Relaxed crystal structures

Zr5Pb3Te (P63/mcm), relaxed in r2SCAN:
{"group": "P6_3/mcm", "cell": {"a": 8.843, "c": 6.193}, "sites": [["Zr", "4d", "1/3", "2/3", 0], ["Zr", "6g", 0.2764, 0, 0.25], ["Pb", "6g", 0.6105, 0, 0.25], ["Te", "2b", 0, 0, 0]]}

Zr5CuSb3 (P63/mcm), relaxed in r2SCAN:
{"group": "P6_3/mcm", "cell": {"a": 8.61, "c": 5.825}, "sites": [["Zr", "4d", "1/3", "2/3", 0], ["Zr", "6g", 0.2627, 0, 0.25], ["Sb", "6g", 0.6145, 0, 0.25], ["Cu", "2b", 0, 0, 0]]}

Zr5HgSb3 (P63/mcm), relaxed in r2SCAN:
{"group": "P6_3/mcm", "cell": {"a": 8.751, "c": 5.924}, "sites": [["Zr", "4d", "1/3", "2/3", 0], ["Zr", "6g", 0.2812, 0, 0.25], ["Sb", "6g", 0.6177, 0, 0.25], ["Hg", "2b", 0, 0, 0]]}

Zr5ZnGe3 (P63/mcm), relaxed in r2SCAN:
{"group": "P6_3/mcm", "cell": {"a": 8.292, "c": 5.7}, "sites": [["Zr", "4d", "1/3", "2/3", 0], ["Zr", "6g", 0.276, 0, 0.25], ["Ge", "6g", 0.6197, 0, 0.25], ["Zn", "2b", 0, 0, 0]]}

Zr5BeSb3 (P63/mcm), relaxed in r2SCAN:
{"group": "P6_3/mcm", "cell": {"a": 8.558, "c": 5.792}, "sites": [["Zr", "4d", "1/3", "2/3", 0], ["Zr", "6g", 0.2527, 0, 0.25], ["Sb", "6g", 0.6101, 0, 0.25], ["Be", "2b", 0, 0, 0]]}

Zr5GaSb3 (P63/mcm), relaxed in r2SCAN:
{"group": "P6_3/mcm", "cell": {"a": 8.665, "c": 5.848}, "sites": [["Zr", "4d", "1/3", "2/3", 0], ["Zr", "6g", 0.2667, 0, 0.25], ["Sb", "6g", 0.6102, 0, 0.25], ["Ga", "2b", 0, 0, 0]]}

Zr5GeSb3 (P63/mcm), relaxed in r2SCAN:
{"group": "P6_3/mcm", "cell": {"a": 8.666, "c": 5.867}, "sites": [["Zr", "4d", "1/3", "2/3", 0], ["Zr", "6g", 0.2642, 0, 0.25], ["Sb", "6g", 0.6057, 0, 0.25], ["Ge", "2b", 0, 0, 0]]}
